Relaxed structures from a DFT study of the etch step (*N)3Si(NH2) + HF(g) + HF(g) → (*N)3SiF + HF(g) + NH3(g) (HF replacing NH2, with a second HF as the proton's relay) on amorphous Si3N4 with 4.3 NH2 and 4.3 NH per nm²

They can include metastable forms and reference structures, such as a clean host or a free molecule. Learned potentials proposed many of the starting structures, and made any amorphous part.

A slab (F2H30N46Si31), relaxed in r2SCAN+rVV10 with the first 39 atoms held:
109
Lattice="10.7284 0 0 0.5929 10.8538 0 0 0 25" pbc="T T F"
H 2.188 4.547 6
H 5.754 2.33 6.18
H 10.494 4.261 6.169
H 3.997 7.335 6.398
H 6.981 8.052 6.418
H 3.483 2.948 6.589
H 6.258 10.457 6.727
H 5.228 4.859 6.786
Si 1.007 4.577 6.898
H 1.956 8.568 7.009
H 10.335 1.802 7.179
N 3.734 6.919 7.282
Si 5.192 1.868 7.478
N 3.711 2.662 7.536
N 8.811 6.255 7.483
H 2.967 10.382 7.474
N 5.474 0.144 7.553
H 8.732 0.884 7.606
H 11.187 8.916 7.608
N 0.959 6.191 7.706
Si 7.428 7.49 7.714
N 8.138 0.096 7.828
Si 4.791 5.75 7.882
Si 2.231 7.385 7.867
N 10.335 8.554 8.019
N 1.193 3.546 8.275
Si 10.277 6.88 8.401
N 3.258 10.443 8.433
Si 10.619 2.415 8.501
N 6.178 6.616 8.522
Si 6.697 0.455 8.707
N 6.376 2.136 8.839
Si 2.889 3.427 8.774
Si 9.291 9.658 8.783
Si 8.696 4.95 8.914
N 7.897 8.588 8.904
N 9.094 3.269 8.985
N 3.942 4.813 9.137
N 2.371 7.853 9.543
Si 2.275 0.8 9.615
N 0.552 1.149 9.568
Si 3.483 9.261 9.631
Si 7.494 3.032 9.842
N 9.798 5.965 9.787
N 7.278 4.744 9.9
N 3.102 2.264 9.993
N 4.98 8.639 9.994
Si 6.636 8.92 10.04
Si 6.415 6.203 10.217
N 7.109 10.533 10.342
N 9.653 10.542 10.309
Si 3.912 5.092 10.817
N 3.428 10.564 10.807
Si 10.54 0.265 10.897
Si 1.963 7.062 11.104
N 7.01 7.597 11.115
N 4.988 6.292 11.208
N 2.287 5.334 11.277
N 7.777 2.47 11.478
Si 10.013 5.752 11.452
Si 8.435 10.34 11.499
Si 3.666 2.462 11.62
N 4.648 3.81 11.635
Si 4.713 7.943 11.612
N 0.968 9.671 11.597
N 10.489 4.115 11.819
N 11.106 7.045 11.765
N 3.038 7.988 12.137
N 4.745 1.271 12.222
N 10.502 1.344 12.287
Si 9.444 2.752 12.297
N 8.967 8.865 12.342
Si 4.382 10.704 12.261
Si 1.422 4.243 12.372
Si 10.639 8.573 12.416
Si 6.447 1.753 12.538
N 2.216 2.705 12.541
H 4.94 4.186 12.535
N 8.732 6.053 12.542
Si 7.906 7.535 12.563
N 5.262 9.281 12.586
Si 2.147 9.355 12.828
N 7.398 0.383 12.899
H 8.363 5.306 13.115
Si 1.316 1.392 13.221
N 2.941 10.817 13.308
H 5.751 9.097 13.459
H 7.833 10.641 13.7
N 0.859 8.816 13.87
N 6.207 2.718 13.997
N 9.068 3.093 13.962
H 6.012 4.085 13.979
N 1.338 4.811 14.012
F 5.83 5.129 13.978
H 0.977 5.751 14.12
N 7.058 7.715 14.056
H 6.521 6.896 14.334
H 9.695 3.789 14.353
H 5.416 2.378 14.546
H 2.214 4.74 14.521
H 9.091 2.269 14.55
H 7.058 2.752 14.551
H 0.968 8.142 14.613
H 7.66 7.988 14.823
N 1.142 1.789 14.913
H 0.708 2.683 15.116
H 2.678 2.045 15.3
H 0.754 1.059 15.498
F 3.617 2.277 15.502

A slab (F2H30N46Si31), relaxed in r2SCAN+rVV10 with the first 39 atoms held:
109
Lattice="10.7284 0 0 0.5929 10.8538 0 0 0 25" pbc="T T F"
H 2.188 4.547 6
H 5.754 2.33 6.18
H 10.494 4.261 6.169
H 3.997 7.335 6.398
H 6.981 8.052 6.418
H 3.483 2.948 6.589
H 6.258 10.457 6.727
H 5.228 4.859 6.786
Si 1.007 4.577 6.898
H 1.956 8.568 7.009
H 10.335 1.802 7.179
N 3.734 6.919 7.282
Si 5.192 1.868 7.478
N 3.711 2.662 7.536
N 8.811 6.255 7.483
H 2.967 10.382 7.474
N 5.474 0.144 7.553
H 8.732 0.884 7.606
H 11.187 8.916 7.608
N 0.959 6.191 7.706
Si 7.428 7.49 7.714
N 8.138 0.096 7.828
Si 4.791 5.75 7.882
Si 2.231 7.385 7.867
N 10.335 8.554 8.019
N 1.193 3.546 8.275
Si 10.277 6.88 8.401
N 3.258 10.443 8.433
Si 10.619 2.415 8.501
N 6.178 6.616 8.522
Si 6.697 0.455 8.707
N 6.376 2.136 8.839
Si 2.889 3.427 8.774
Si 9.291 9.658 8.783
Si 8.696 4.95 8.914
N 7.897 8.588 8.904
N 9.094 3.269 8.985
N 3.942 4.813 9.137
N 2.371 7.853 9.543
Si 2.265 0.794 9.617
N 0.543 1.145 9.574
Si 3.484 9.26 9.63
Si 7.495 3.032 9.842
N 9.794 5.971 9.784
N 7.273 4.743 9.888
N 3.097 2.257 9.986
N 4.978 8.623 9.996
Si 6.636 8.92 10.039
Si 6.426 6.203 10.217
N 7.104 10.532 10.345
N 9.646 10.52 10.315
Si 3.92 5.093 10.822
N 3.427 10.558 10.808
Si 10.523 0.267 10.907
Si 1.965 7.061 11.103
N 7.026 7.597 11.107
N 5.013 6.277 11.249
N 2.296 5.335 11.275
Si 10.023 5.746 11.439
N 7.771 2.483 11.474
Si 8.427 10.316 11.512
Si 3.652 2.444 11.613
N 4.641 3.792 11.624
Si 4.71 7.941 11.616
N 0.965 9.676 11.61
N 10.505 4.113 11.789
N 11.111 7.039 11.768
N 3.038 7.985 12.138
N 4.737 1.266 12.225
N 10.476 1.353 12.292
Si 9.431 2.777 12.293
Si 4.378 10.7 12.265
Si 1.426 4.239 12.365
Si 10.643 8.566 12.426
N 8.971 8.85 12.366
Si 6.444 1.746 12.532
N 2.201 2.691 12.528
H 4.985 4.085 12.529
N 8.705 6.015 12.497
Si 7.919 7.512 12.553
N 5.254 9.275 12.59
Si 2.147 9.354 12.835
N 7.353 0.353 12.876
Si 1.294 1.386 13.22
H 8.579 5.329 13.232
N 2.939 10.819 13.312
H 5.796 9.132 13.434
H 8.094 10.831 13.801
N 9.063 3.253 13.918
N 0.867 8.804 13.875
N 6.238 2.681 13.996
N 1.34 4.806 13.998
N 7.067 7.658 14.048
H 6.813 3.507 14.109
H 1.095 5.78 14.125
H 5.288 2.809 14.337
H 9.817 3.809 14.313
H 6.504 6.89 14.387
H 8.761 2.552 14.588
H 2.136 4.569 14.582
H 0.967 8.148 14.635
H 7.578 8.071 14.816
N 1.104 1.75 14.921
H 6.93 1.796 15.108
H 2.515 2.403 15.247
H 0.418 2.452 15.169
F 3.372 2.892 15.38
H 0.938 0.92 15.479
F 7.513 1.272 15.712

A slab (F2H30N46Si31), relaxed in r2SCAN+rVV10 with the first 39 atoms held:
109
Lattice="10.7284 0 0 0.5929 10.8538 0 0 0 25" pbc="T T F"
H 2.188 4.547 6
H 5.754 2.33 6.18
H 10.494 4.261 6.169
H 3.997 7.335 6.398
H 6.981 8.052 6.418
H 3.483 2.948 6.589
H 6.258 10.457 6.727
H 5.228 4.859 6.786
Si 1.007 4.577 6.898
H 1.956 8.568 7.009
H 10.335 1.802 7.179
N 3.734 6.919 7.282
Si 5.192 1.868 7.478
N 3.711 2.662 7.536
N 8.811 6.255 7.483
H 2.967 10.382 7.474
N 5.474 0.144 7.553
H 8.732 0.884 7.606
H 11.187 8.916 7.608
N 0.959 6.191 7.706
Si 7.428 7.49 7.714
N 8.138 0.096 7.828
Si 4.791 5.75 7.882
Si 2.231 7.385 7.867
N 10.335 8.554 8.019
N 1.193 3.546 8.275
Si 10.277 6.88 8.401
N 3.258 10.443 8.433
Si 10.619 2.415 8.501
N 6.178 6.616 8.522
Si 6.697 0.455 8.707
N 6.376 2.136 8.839
Si 2.889 3.427 8.774
Si 9.291 9.658 8.783
Si 8.696 4.95 8.914
N 7.897 8.588 8.904
N 9.094 3.269 8.985
N 3.942 4.813 9.137
N 2.371 7.853 9.543
Si 2.257 0.799 9.608
N 0.538 1.142 9.566
Si 3.476 9.26 9.638
Si 7.498 3.028 9.844
N 9.796 5.97 9.786
N 7.276 4.741 9.894
N 3.09 2.253 9.983
N 4.979 8.661 10.042
Si 6.644 8.914 10.037
Si 6.421 6.199 10.217
N 7.101 10.528 10.345
N 9.643 10.528 10.315
Si 3.916 5.089 10.824
N 3.393 10.565 10.815
Si 10.524 0.266 10.9
Si 1.961 7.055 11.107
N 7.019 7.594 11.1
N 5.003 6.28 11.227
N 2.289 5.332 11.276
Si 10.017 5.753 11.448
N 7.794 2.461 11.467
Si 8.422 10.338 11.511
Si 3.665 2.443 11.605
N 4.635 3.79 11.602
Si 4.726 7.929 11.638
N 0.957 9.674 11.608
N 10.501 4.114 11.795
N 11.105 7.049 11.769
N 3.041 7.977 12.145
N 4.749 1.256 12.211
Si 4.401 10.695 12.223
N 10.492 1.349 12.286
Si 9.435 2.767 12.281
Si 1.426 4.232 12.366
Si 10.618 8.572 12.43
N 8.94 8.854 12.356
N 2.21 2.682 12.527
H 5.085 4.01 12.487
N 8.72 6.033 12.527
Si 6.456 1.774 12.565
Si 7.883 7.508 12.568
N 5.268 9.262 12.65
Si 2.138 9.335 12.819
N 7.403 0.394 12.901
H 8.477 5.272 13.149
Si 1.297 1.39 13.215
N 2.961 10.798 13.327
H 5.186 9.103 13.651
H 7.868 10.681 13.727
N 6.169 2.847 13.852
N 9.06 3.225 13.914
N 0.857 8.816 13.873
N 1.337 4.776 14.008
N 6.988 7.443 14.032
H 1.043 5.735 14.145
H 6.906 3.407 14.245
H 9.808 3.771 14.33
H 5.35 2.743 14.438
H 8.753 2.499 14.548
H 2.164 4.589 14.566
H 0.959 8.16 14.633
H 6.751 8.27 14.556
H 7.223 6.696 14.668
H 3.663 10.431 14.743
N 1.11 1.728 14.917
H 0.504 2.501 15.159
H 2.565 2.344 15.295
F 4.213 10.016 15.436
H 0.865 0.919 15.478
F 3.406 2.826 15.452

A slab (F2H30N46Si31), relaxed in r2SCAN+rVV10 with the first 39 atoms held:
109
Lattice="10.7284 0 0 0.5929 10.8538 0 0 0 25" pbc="T T F"
H 2.188 4.547 6
H 5.754 2.33 6.18
H 10.494 4.261 6.169
H 3.997 7.335 6.398
H 6.981 8.052 6.418
H 3.483 2.948 6.589
H 6.258 10.457 6.727
H 5.228 4.859 6.786
Si 1.007 4.577 6.898
H 1.956 8.568 7.009
H 10.335 1.802 7.179
N 3.734 6.919 7.282
Si 5.192 1.868 7.478
N 3.711 2.662 7.536
N 8.811 6.255 7.483
H 2.967 10.382 7.474
N 5.474 0.144 7.553
H 8.732 0.884 7.606
H 11.187 8.916 7.608
N 0.959 6.191 7.706
Si 7.428 7.49 7.714
N 8.138 0.096 7.828
Si 4.791 5.75 7.882
Si 2.231 7.385 7.867
N 10.335 8.554 8.019
N 1.193 3.546 8.275
Si 10.277 6.88 8.401
N 3.258 10.443 8.433
Si 10.619 2.415 8.501
N 6.178 6.616 8.522
Si 6.697 0.455 8.707
N 6.376 2.136 8.839
Si 2.889 3.427 8.774
Si 9.291 9.658 8.783
Si 8.696 4.95 8.914
N 7.897 8.588 8.904
N 9.094 3.269 8.985
N 3.942 4.813 9.137
N 2.371 7.853 9.543
Si 2.268 0.796 9.616
N 0.542 1.137 9.561
Si 3.486 9.26 9.629
Si 7.5 3.028 9.843
N 9.797 5.969 9.782
N 7.276 4.74 9.895
N 3.081 2.264 10.001
N 4.98 8.627 9.998
Si 6.639 8.918 10.039
Si 6.423 6.199 10.216
N 7.1 10.531 10.343
N 9.641 10.519 10.315
Si 3.918 5.093 10.826
N 3.431 10.561 10.808
Si 10.523 0.261 10.887
Si 1.966 7.062 11.104
N 7.03 7.591 11.102
N 5.01 6.283 11.242
N 2.296 5.339 11.288
Si 10.032 5.749 11.437
N 7.804 2.459 11.462
Si 8.419 10.339 11.513
Si 3.665 2.451 11.626
N 4.641 3.797 11.611
Si 4.708 7.943 11.614
N 0.963 9.68 11.605
N 10.514 4.112 11.78
N 11.109 7.054 11.758
N 3.038 7.99 12.137
N 4.746 1.271 12.244
N 10.489 1.354 12.267
Si 9.438 2.777 12.268
Si 4.392 10.707 12.261
Si 1.425 4.25 12.386
Si 10.635 8.576 12.422
N 8.957 8.862 12.374
H 5.026 4.053 12.514
N 8.735 6.033 12.513
Si 6.457 1.786 12.57
N 2.218 2.701 12.574
Si 7.913 7.512 12.55
N 5.262 9.276 12.588
Si 2.147 9.354 12.825
N 7.389 0.39 12.896
Si 1.298 1.373 13.161
H 8.537 5.307 13.191
N 2.94 10.824 13.305
H 5.76 9.116 13.458
H 7.889 10.697 13.739
N 6.257 2.838 13.881
N 9.1 3.253 13.899
N 0.864 8.817 13.874
N 1.28 4.813 14.012
N 7.022 7.627 14.031
H 6.923 3.568 14.071
H 0.878 5.737 14.109
H 5.37 2.998 14.343
H 9.813 3.832 14.329
H 6.375 6.883 14.262
H 2.152 4.771 14.538
H 8.611 2.661 14.554
H 0.984 8.131 14.606
N 0.904 1.63 14.899
H 7.577 7.838 14.85
H 0.152 2.299 15.039
F 3.966 4.17 15.028
H 0.62 0.741 15.306
H 1.846 2.005 15.468
H 3.495 3.394 15.524
F 2.886 2.423 16.089

A slab (FH26N45Si31), relaxed in r2SCAN+rVV10 with the first 39 atoms held:
103
Lattice="10.7284 0 0 0.5929 10.8538 0 0 0 25" pbc="T T F"
H 2.188 4.547 6
H 5.754 2.33 6.18
H 10.494 4.261 6.169
H 3.997 7.335 6.398
H 6.981 8.052 6.418
H 3.483 2.948 6.589
H 6.258 10.457 6.727
H 5.228 4.859 6.786
Si 1.007 4.577 6.898
H 1.956 8.568 7.009
H 10.335 1.802 7.179
N 3.734 6.919 7.282
Si 5.192 1.868 7.478
N 3.711 2.662 7.536
N 8.811 6.255 7.483
H 2.967 10.382 7.474
N 5.474 0.144 7.553
H 8.732 0.884 7.606
H 11.187 8.916 7.608
N 0.959 6.191 7.706
Si 7.428 7.49 7.714
N 8.138 0.096 7.828
Si 4.791 5.75 7.882
Si 2.231 7.385 7.867
N 10.335 8.554 8.019
N 1.193 3.546 8.275
Si 10.277 6.88 8.401
N 3.258 10.443 8.433
Si 10.619 2.415 8.501
N 6.178 6.616 8.522
Si 6.697 0.455 8.707
N 6.376 2.136 8.839
Si 2.889 3.427 8.774
Si 9.291 9.658 8.783
Si 8.696 4.95 8.914
N 7.897 8.588 8.904
N 9.094 3.269 8.985
N 3.942 4.813 9.137
N 2.371 7.853 9.543
Si 2.264 0.796 9.615
N 0.541 1.131 9.553
Si 3.485 9.261 9.63
Si 7.499 3.029 9.839
N 9.796 5.969 9.784
N 7.274 4.74 9.892
N 3.074 2.264 10.003
N 4.979 8.628 10.001
Si 6.638 8.917 10.039
Si 6.423 6.199 10.216
N 7.102 10.531 10.345
N 9.645 10.516 10.314
Si 3.92 5.095 10.825
N 3.428 10.561 10.809
Si 10.53 0.255 10.887
Si 1.963 7.065 11.104
N 7.034 7.59 11.099
N 5.011 6.285 11.247
N 2.295 5.341 11.275
Si 10.03 5.741 11.44
N 7.798 2.459 11.46
Si 8.425 10.334 11.51
Si 3.658 2.453 11.628
N 4.636 3.795 11.604
Si 4.701 7.945 11.616
N 0.965 9.668 11.602
N 10.52 4.11 11.79
N 11.108 7.043 11.764
N 3.034 7.99 12.145
N 4.743 1.274 12.25
N 10.499 1.349 12.253
Si 9.449 2.766 12.276
Si 4.379 10.71 12.266
Si 1.436 4.254 12.384
Si 10.635 8.569 12.423
N 8.958 8.858 12.372
Si 6.462 1.777 12.546
H 5.109 4.012 12.477
N 8.718 6.015 12.505
Si 7.917 7.505 12.543
N 2.222 2.706 12.591
N 5.257 9.28 12.591
Si 2.139 9.362 12.839
N 7.391 0.386 12.897
Si 1.28 1.386 13.198
H 8.584 5.33 13.238
N 2.932 10.835 13.314
H 5.759 9.118 13.457
H 7.889 10.682 13.733
N 6.237 2.902 13.818
N 9.102 3.181 13.928
N 0.856 8.811 13.87
N 1.348 4.883 13.992
N 7.037 7.63 14.035
H 1.2 5.879 14.08
H 7.061 3.359 14.19
H 9.915 3.639 14.337
H 6.428 6.856 14.272
H 8.884 2.382 14.513
H 5.533 2.702 14.513
H 2.073 4.58 14.626
F 0.828 1.733 14.688
H 0.943 8.186 14.656
H 7.614 7.84 14.839

A slab (FH26N45Si31), relaxed in r2SCAN+rVV10 with the first 39 atoms held:
103
Lattice="10.7284 0 0 0.5929 10.8538 0 0 0 25" pbc="T T F"
H 2.188 4.547 6
H 5.754 2.33 6.18
H 10.494 4.261 6.169
H 3.997 7.335 6.398
H 6.981 8.052 6.418
H 3.483 2.948 6.589
H 6.258 10.457 6.727
H 5.228 4.859 6.786
Si 1.007 4.577 6.898
H 1.956 8.568 7.009
H 10.335 1.802 7.179
N 3.734 6.919 7.282
Si 5.192 1.868 7.478
N 3.711 2.662 7.536
N 8.811 6.255 7.483
H 2.967 10.382 7.474
N 5.474 0.144 7.553
H 8.732 0.884 7.606
H 11.187 8.916 7.608
N 0.959 6.191 7.706
Si 7.428 7.49 7.714
N 8.138 0.096 7.828
Si 4.791 5.75 7.882
Si 2.231 7.385 7.867
N 10.335 8.554 8.019
N 1.193 3.546 8.275
Si 10.277 6.88 8.401
N 3.258 10.443 8.433
Si 10.619 2.415 8.501
N 6.178 6.616 8.522
Si 6.697 0.455 8.707
N 6.376 2.136 8.839
Si 2.889 3.427 8.774
Si 9.291 9.658 8.783
Si 8.696 4.95 8.914
N 7.897 8.588 8.904
N 9.094 3.269 8.985
N 3.942 4.813 9.137
N 2.371 7.853 9.543
Si 2.264 0.796 9.615
N 0.541 1.132 9.553
Si 3.485 9.261 9.63
Si 7.499 3.029 9.839
N 9.795 5.969 9.784
N 7.274 4.74 9.892
N 3.074 2.264 10.003
N 4.98 8.628 10.001
Si 6.639 8.917 10.04
Si 6.423 6.199 10.216
N 7.102 10.531 10.345
N 9.645 10.517 10.314
Si 3.92 5.095 10.825
N 3.428 10.561 10.809
Si 10.53 0.256 10.887
Si 1.963 7.065 11.104
N 7.034 7.59 11.1
N 5.011 6.285 11.246
N 2.296 5.341 11.278
Si 10.029 5.742 11.439
N 7.798 2.459 11.46
Si 8.425 10.335 11.51
Si 3.658 2.453 11.627
N 4.637 3.794 11.602
Si 4.702 7.945 11.617
N 0.965 9.67 11.603
N 10.519 4.11 11.789
N 11.108 7.044 11.763
N 3.034 7.991 12.144
N 4.744 1.273 12.25
N 10.499 1.35 12.253
Si 9.448 2.766 12.276
Si 4.379 10.71 12.266
Si 1.434 4.253 12.384
Si 10.635 8.569 12.422
N 8.958 8.859 12.371
Si 6.462 1.777 12.546
H 5.111 4.012 12.476
N 8.718 6.016 12.505
Si 7.918 7.506 12.544
N 2.224 2.706 12.592
N 5.257 9.28 12.591
Si 2.139 9.363 12.839
N 7.391 0.387 12.897
Si 1.281 1.387 13.199
H 8.589 5.333 13.242
N 2.932 10.835 13.314
H 5.754 9.114 13.459
H 7.894 10.685 13.734
N 6.234 2.898 13.82
N 9.103 3.181 13.929
N 0.856 8.81 13.869
N 1.331 4.875 13.994
N 7.045 7.636 14.039
H 1.138 5.864 14.084
H 7.055 3.357 14.197
H 9.921 3.632 14.337
H 6.479 6.844 14.315
H 8.883 2.381 14.512
H 5.524 2.702 14.507
H 2.072 4.607 14.626
F 0.83 1.731 14.689
H 0.946 8.18 14.651
H 7.607 7.927 14.828

A slab (FH26N45Si31), relaxed in r2SCAN+rVV10 with the first 39 atoms held:
103
Lattice="10.7284 0 0 0.5929 10.8538 0 0 0 25" pbc="T T F"
H 2.188 4.547 6
H 5.754 2.33 6.18
H 10.494 4.261 6.169
H 3.997 7.335 6.398
H 6.981 8.052 6.418
H 3.483 2.948 6.589
H 6.258 10.457 6.727
H 5.228 4.859 6.786
Si 1.007 4.577 6.898
H 1.956 8.568 7.009
H 10.335 1.802 7.179
N 3.734 6.919 7.282
Si 5.192 1.868 7.478
N 3.711 2.662 7.536
N 8.811 6.255 7.483
H 2.967 10.382 7.474
N 5.474 0.144 7.553
H 8.732 0.884 7.606
H 11.187 8.916 7.608
N 0.959 6.191 7.706
Si 7.428 7.49 7.714
N 8.138 0.096 7.828
Si 4.791 5.75 7.882
Si 2.231 7.385 7.867
N 10.335 8.554 8.019
N 1.193 3.546 8.275
Si 10.277 6.88 8.401
N 3.258 10.443 8.433
Si 10.619 2.415 8.501
N 6.178 6.616 8.522
Si 6.697 0.455 8.707
N 6.376 2.136 8.839
Si 2.889 3.427 8.774
Si 9.291 9.658 8.783
Si 8.696 4.95 8.914
N 7.897 8.588 8.904
N 9.094 3.269 8.985
N 3.942 4.813 9.137
N 2.371 7.853 9.543
Si 2.264 0.796 9.615
N 0.541 1.132 9.553
Si 3.485 9.261 9.63
Si 7.499 3.029 9.84
N 9.795 5.969 9.784
N 7.274 4.74 9.892
N 3.074 2.264 10.003
N 4.979 8.628 10.001
Si 6.639 8.918 10.039
Si 6.423 6.199 10.216
N 7.102 10.531 10.345
N 9.645 10.517 10.314
Si 3.92 5.095 10.825
N 3.428 10.561 10.809
Si 10.53 0.256 10.888
Si 1.964 7.065 11.104
N 7.034 7.59 11.1
N 5.011 6.285 11.247
N 2.296 5.341 11.277
Si 10.03 5.742 11.44
N 7.798 2.46 11.46
Si 8.425 10.334 11.51
Si 3.658 2.453 11.627
N 4.637 3.795 11.603
Si 4.703 7.945 11.617
N 0.965 9.67 11.604
N 10.52 4.11 11.79
N 11.108 7.043 11.764
N 3.035 7.991 12.144
N 4.744 1.273 12.25
N 10.499 1.35 12.254
Si 9.448 2.766 12.276
Si 4.379 10.71 12.266
Si 1.436 4.254 12.384
Si 10.635 8.569 12.423
N 8.958 8.859 12.372
Si 6.462 1.776 12.546
H 5.111 4.012 12.476
N 8.716 6.014 12.503
Si 7.918 7.506 12.543
N 2.224 2.706 12.592
N 5.257 9.28 12.592
Si 2.14 9.362 12.839
N 7.391 0.386 12.897
Si 1.281 1.387 13.198
H 8.59 5.332 13.241
N 2.932 10.835 13.314
H 5.756 9.116 13.459
H 7.896 10.686 13.736
N 6.234 2.898 13.82
N 9.103 3.183 13.929
N 0.857 8.81 13.87
N 1.339 4.88 13.993
N 7.045 7.633 14.039
H 1.166 5.872 14.08
H 7.054 3.359 14.197
H 9.917 3.638 14.338
H 6.464 6.845 14.301
H 8.883 2.384 14.514
H 5.521 2.704 14.506
H 2.075 4.599 14.625
F 0.83 1.733 14.689
H 0.946 8.178 14.651
H 7.62 7.886 14.832
